Relaxed structures: MoS2 on Mo0.5W0.5Se2

In the stack, the two sheets are strained by up to about 3% to share a cell.

The stack (Mo19S26Se24W6), relaxed in r2SCAN+rVV10:
75
Lattice="11.4503 0 0 5.7247 9.9166 0 0 0 23.9133" pbc="T T F"
Se 1.909 -0.001 6.999
Se 7.633 0 7.002
Se 4.771 1.652 6.999
Se 10.496 1.653 7.002
Se 1.908 3.306 7.002
Se 7.634 3.305 6.999
Se 4.77 4.959 7.002
Se 10.497 4.957 6.999
Se 7.633 6.612 7.002
Se 13.359 6.61 6.999
Se 4.771 8.263 6.999
Se 10.495 8.264 7.002
W 5.722 0.006 8.664
Mo 2.865 1.649 8.663
W 8.584 1.658 8.664
Mo 5.728 3.3 8.663
W 11.446 3.312 8.664
Mo 8.591 4.953 8.663
W 14.309 4.964 8.665
W 5.722 6.616 8.663
Mo 11.453 6.606 8.664
W 8.585 8.27 8.663
Mo 14.315 8.258 8.663
Mo 5.727 9.911 8.662
Se 1.908 0.002 10.323
Se 7.632 0 10.327
Se 4.771 1.654 10.33
Se 10.492 1.652 10.324
Se 7.634 3.304 10.331
Se 13.356 3.307 10.327
Se 4.772 4.957 10.327
Se 10.496 4.958 10.331
Se 7.637 6.612 10.323
Se 13.359 6.609 10.331
Se 4.771 8.259 10.324
Se 10.497 8.268 10.326
S 5.155 0.421 13.801
S 8.238 1.189 13.799
S 11.324 1.952 13.803
S 2.954 2.712 13.802
S 6.034 3.475 13.799
S 9.118 4.239 13.799
S 12.201 5.002 13.799
S 3.83 5.766 13.801
S 6.911 6.526 13.805
S 9.998 7.287 13.802
S 13.081 8.053 13.8
S 16.163 8.818 13.807
S 7.797 9.575 13.808
Mo 0.31 0.17 15.359
Mo 3.393 0.932 15.358
Mo 6.476 1.696 15.356
Mo 9.559 2.459 15.357
Mo 12.642 3.222 15.358
Mo 4.274 3.984 15.357
Mo 7.356 4.746 15.357
Mo 10.439 5.509 15.357
Mo 13.521 6.273 15.357
Mo 5.153 7.036 15.358
Mo 8.237 7.797 15.359
Mo 11.319 8.56 15.357
Mo 14.402 9.325 15.358
S 5.155 0.424 16.913
S 8.237 1.188 16.913
S 11.32 1.95 16.913
S 2.952 2.713 16.913
S 6.036 3.476 16.913
S 9.117 4.238 16.913
S 12.201 5.002 16.913
S 3.833 5.764 16.913
S 6.915 6.527 16.913
S 9.999 7.29 16.913
S 13.081 8.052 16.913
S 16.165 8.815 16.914
S 7.796 9.578 16.914
